Relaxed crystal structures

BaIn2Bi (Cmcm), relaxed in r2SCAN+rVV10:
{"group": "Cmcm", "cell": {"a": 4.832, "b": 20.876, "c": 5.37}, "sites": [["Ba", "4c", 0, 0.1007, 0.25], ["In", "4c", 0, 0.3208, 0.25], ["In", "4c", 0, 0.7418, 0.25], ["Bi", "4c", 0, 0.4614, 0.25]]}

CdIn2Sn (P4/mmm), relaxed in r2SCAN+rVV10:
{"group": "P4/mmm", "cell": {"a": 4.479, "c": 5.001}, "sites": [["Cd", "1a", 0, 0, 0], ["Sn", "1c", 0.5, 0.5, 0], ["In", "2e", 0, 0.5, 0.5]]}

LiPtIn2 (Fm-3m), relaxed in r2SCAN+rVV10:
{"group": "Fm-3m", "cell": {"a": 6.513}, "sites": [["Pt", "4a", 0, 0, 0], ["Li", "4b", 0.5, 0.5, 0.5], ["In", "8c", 0.25, 0.25, 0.25]]}

LiIrIn2 (Fm-3m), relaxed in r2SCAN+rVV10:
{"group": "Fm-3m", "cell": {"a": 6.453}, "sites": [["Ir", "4a", 0, 0, 0], ["Li", "4b", 0.5, 0.5, 0.5], ["In", "8c", 0.25, 0.25, 0.25]]}

LiAuIn2 (Fm-3m), relaxed in r2SCAN+rVV10:
{"group": "Fm-3m", "cell": {"a": 6.737}, "sites": [["Au", "4a", 0, 0, 0], ["Li", "4b", 0.5, 0.5, 0.5], ["In", "8c", 0.25, 0.25, 0.25]]}

TlIn2Pb (P4/mmm), relaxed in r2SCAN+rVV10:
{"group": "P4/mmm", "cell": {"a": 4.919, "c": 4.607}, "sites": [["Tl", "1a", 0, 0, 0], ["Pb", "1c", 0.5, 0.5, 0], ["In", "2e", 0, 0.5, 0.5]]}

MgCdIn2 (P4/mmm), relaxed in r2SCAN+rVV10:
{"group": "P4/mmm", "cell": {"a": 4.515, "c": 4.452}, "sites": [["Cd", "1a", 0, 0, 0], ["Mg", "1c", 0.5, 0.5, 0], ["In", "2e", 0, 0.5, 0.5]]}

MgZnIn2 (P4/mmm), relaxed in r2SCAN+rVV10:
{"group": "P4/mmm", "cell": {"a": 4.389, "c": 4.328}, "sites": [["Zn", "1a", 0, 0, 0], ["Mg", "1c", 0.5, 0.5, 0], ["In", "2e", 0, 0.5, 0.5]]}

AgCdIn2 (P4/mmm), relaxed in r2SCAN:
{"group": "P4/mmm", "cell": {"a": 4.452, "c": 4.457}, "sites": [["Cd", "1a", 0, 0, 0], ["Ag", "1c", 0.5, 0.5, 0], ["In", "2e", 0, 0.5, 0.5]]}

In2BiTe (R-3m), relaxed in r2SCAN:
{"group": "R-3m", "cell": {"a": 4.386, "c": 21.873}, "sites": [["Bi", "3a", 0, 0, 0], ["Te", "3b", 0, 0, 0.5], ["In", "6c", 0, 0, 0.2515]]}

MgHgIn2 (P4/mmm), relaxed in r2SCAN+rVV10:
{"group": "P4/mmm", "cell": {"a": 4.429, "c": 4.658}, "sites": [["Hg", "1a", 0, 0, 0], ["Mg", "1c", 0.5, 0.5, 0], ["In", "2e", 0, 0.5, 0.5]]}

MgCdIn2 (I4/mmm), relaxed in r2SCAN+rVV10:
{"group": "I4/mmm", "cell": {"a": 4.494, "c": 9.027}, "sites": [["Cd", "2a", 0, 0, 0], ["Mg", "2b", 0, 0, 0.5], ["In", "4d", 0, 0.5, 0.25]]}

MgCdIn2 (F-43m), relaxed in r2SCAN+rVV10:
{"group": "F-43m", "cell": {"a": 7.226}, "sites": [["In", "4a", 0, 0, 0], ["In", "4c", 0.25, 0.25, 0.25], ["Mg", "4b", 0.5, 0.5, 0.5], ["Cd", "4d", 0.75, 0.75, 0.75]]}
